Relaxed structures from a DFT study of atomic Al adsorbed on Al-terminated RuAl(100)

They can include metastable forms and reference structures, such as a clean host or a free molecule. Learned potentials proposed many of the starting structures, and made any amorphous part.

A slab (Al49Ru36), relaxed in rev-vdW-DF2 with the first 48 atoms held:
85
Lattice="10.7907 0 0 -4.1503 9.9606 0 0 0 25" pbc="T T F"
Al 0 0 6
Al 4.15 0.83 6
Al 8.3 1.66 6
Al 1.66 2.49 6
Al 5.81 3.32 6
Al -0.83 4.15 6
Al 3.32 4.98 6
Al 7.471 5.81 6
Al 0.83 6.64 6
Al 4.98 7.471 6
Al -1.66 8.3 6
Al 2.49 9.131 6
Ru 2.075 0.415 7.496
Ru 6.225 1.245 7.496
Ru -0.415 2.075 7.496
Ru 3.735 2.905 7.496
Ru 7.886 3.735 7.496
Ru 1.245 4.565 7.496
Ru 5.395 5.395 7.496
Ru -1.245 6.225 7.496
Ru 2.905 7.056 7.496
Ru 7.055 7.886 7.496
Ru 0.415 8.716 7.496
Ru 4.565 9.546 7.496
Al 0 0 8.993
Al 4.15 0.83 8.993
Al 8.3 1.66 8.993
Al 1.66 2.49 8.993
Al 5.81 3.32 8.993
Al -0.83 4.15 8.993
Al 3.32 4.98 8.993
Al 7.471 5.81 8.993
Al 0.83 6.64 8.993
Al 4.98 7.471 8.993
Al -1.66 8.3 8.993
Al 2.49 9.131 8.993
Ru 2.075 0.415 10.489
Ru 6.225 1.245 10.489
Ru -0.415 2.075 10.489
Ru 3.735 2.905 10.489
Ru 7.886 3.735 10.489
Ru 1.245 4.565 10.489
Ru 5.395 5.395 10.489
Ru -1.245 6.225 10.489
Ru 2.905 7.056 10.489
Ru 7.055 7.886 10.489
Ru 0.415 8.716 10.489
Ru 4.565 9.546 10.489
Al 4.144 0.85 11.966
Al 8.301 1.658 11.973
Al 1.66 2.496 11.975
Al 5.809 3.32 11.973
Al -0.829 4.151 11.973
Al 3.32 4.974 11.975
Al 7.47 5.812 11.973
Al 0.836 6.621 11.966
Al 4.986 7.473 11.975
Al -1.681 8.298 11.966
Al 2.511 9.133 11.966
Al 6.635 9.959 11.975
Ru 0.415 8.716 13.392
Ru 2.083 0.409 13.523
Ru 6.215 1.229 13.519
Ru -0.414 2.075 13.537
Ru 7.885 3.735 13.544
Ru 5.394 5.396 13.537
Ru -1.234 6.242 13.519
Ru 2.897 7.061 13.523
Ru 3.736 2.886 13.554
Ru 1.244 4.584 13.554
Ru 7.073 7.892 13.554
Ru 4.547 9.539 13.555
Al 8.291 1.653 14.791
Al 1.66 2.492 14.795
Al 5.808 3.308 14.791
Al -0.828 4.162 14.791
Al 3.32 4.978 14.795
Al 7.48 5.817 14.791
Al 4.982 7.472 14.795
Al 6.639 9.959 14.795
Al 4.158 0.778 14.883
Al 0.822 6.693 14.883
Al -1.609 8.313 14.883
Al 2.439 9.118 14.883
Al 0.415 8.716 16.696

A slab (Al49Ru36), relaxed in rev-vdW-DF2 with the first 48 atoms held:
85
Lattice="10.7907 0 0 -4.1503 9.9606 0 0 0 25" pbc="T T F"
Al 0 0 6
Al 4.15 0.83 6
Al 8.3 1.66 6
Al 1.66 2.49 6
Al 5.81 3.32 6
Al -0.83 4.15 6
Al 3.32 4.98 6
Al 7.471 5.81 6
Al 0.83 6.64 6
Al 4.98 7.471 6
Al -1.66 8.3 6
Al 2.49 9.131 6
Ru 2.075 0.415 7.496
Ru 6.225 1.245 7.496
Ru -0.415 2.075 7.496
Ru 3.735 2.905 7.496
Ru 7.886 3.735 7.496
Ru 1.245 4.565 7.496
Ru 5.395 5.395 7.496
Ru -1.245 6.225 7.496
Ru 2.905 7.056 7.496
Ru 7.055 7.886 7.496
Ru 0.415 8.716 7.496
Ru 4.565 9.546 7.496
Al 0 0 8.993
Al 4.15 0.83 8.993
Al 8.3 1.66 8.993
Al 1.66 2.49 8.993
Al 5.81 3.32 8.993
Al -0.83 4.15 8.993
Al 3.32 4.98 8.993
Al 7.471 5.81 8.993
Al 0.83 6.64 8.993
Al 4.98 7.471 8.993
Al -1.66 8.3 8.993
Al 2.49 9.131 8.993
Ru 2.075 0.415 10.489
Ru 6.225 1.245 10.489
Ru -0.415 2.075 10.489
Ru 3.735 2.905 10.489
Ru 7.886 3.735 10.489
Ru 1.245 4.565 10.489
Ru 5.395 5.395 10.489
Ru -1.245 6.225 10.489
Ru 2.905 7.056 10.489
Ru 7.055 7.886 10.489
Ru 0.415 8.716 10.489
Ru 4.565 9.546 10.489
Al 4.171 0.832 11.967
Al 8.295 1.658 11.975
Al 1.654 2.51 11.966
Al 5.81 3.318 11.973
Al -0.83 4.156 11.975
Al 3.318 4.98 11.972
Al 7.473 5.811 11.972
Al 0.83 6.635 11.975
Al 4.98 7.472 11.972
Al -1.654 8.281 11.967
Al 2.496 9.133 11.974
Al 6.62 9.959 11.967
Ru 2.075 0.415 13.392
Ru -0.407 2.069 13.523
Ru 3.724 2.889 13.518
Ru 7.886 3.734 13.537
Ru 5.395 5.395 13.542
Ru 2.904 7.056 13.538
Ru 7.066 7.902 13.518
Ru 0.407 8.722 13.523
Ru 6.207 1.239 13.555
Ru 1.245 4.546 13.555
Ru -1.246 6.245 13.555
Ru 4.584 9.552 13.555
Al 8.299 1.658 14.795
Al 5.8 3.314 14.791
Al -0.83 4.152 14.795
Al 3.317 4.969 14.79
Al 7.473 5.822 14.79
Al 0.83 6.639 14.796
Al 4.99 7.477 14.79
Al 2.492 9.132 14.795
Al 0.052 0.012 14.883
Al 4.098 0.817 14.883
Al 1.668 2.438 14.883
Al -1.668 8.353 14.883
Al 2.075 0.415 16.696
